Relaxed crystal structures

NbRuSi (Ima2), relaxed in r2SCAN:
{"group": "Ima2", "cell": {"a": 7.242, "b": 11.189, "c": 6.5}, "sites": [["Nb", "4b", 0.25, 0.1965, 0.2964], ["Nb", "4b", 0.25, 0.7813, 0.2828], ["Nb", "4b", 0.25, 0.999, 0.9199], ["Ru", "8c", 0.0338, 0.376, 0.1241], ["Ru", "4a", 0, 0, 0.2542], ["Si", "8c", 0.0029, 0.167, 1.0001], ["Si", "4b", 0.25, 0.9708, 0.5051]]}

NbCoSi (Pnma), relaxed in PBEsol:
{"group": "Pnma", "cell": {"a": 6.182, "b": 3.625, "c": 6.98}, "sites": [["Nb", "4c", 0.0202, 0.25, 0.6802], ["Co", "4c", 0.1411, 0.25, 0.0629], ["Si", "4c", 0.7755, 0.25, 0.1175]]}

NbRhSi (Pnma), relaxed in PBEsol:
{"group": "Pnma", "cell": {"a": 6.371, "b": 3.736, "c": 7.276}, "sites": [["Nb", "4c", 0.0256, 0.25, 0.6741], ["Rh", "4c", 0.1447, 0.25, 0.0622], ["Si", "4c", 0.7684, 0.25, 0.1244]]}

NbBeC (P-6m2), relaxed in r2SCAN:
{"group": "P-6m2", "cell": {"a": 3.119, "c": 3.342}, "sites": [["Nb", "1a", 0, 0, 0], ["Be", "1d", "1/3", "2/3", 0.5], ["C", "1f", "2/3", "1/3", 0.5]]}
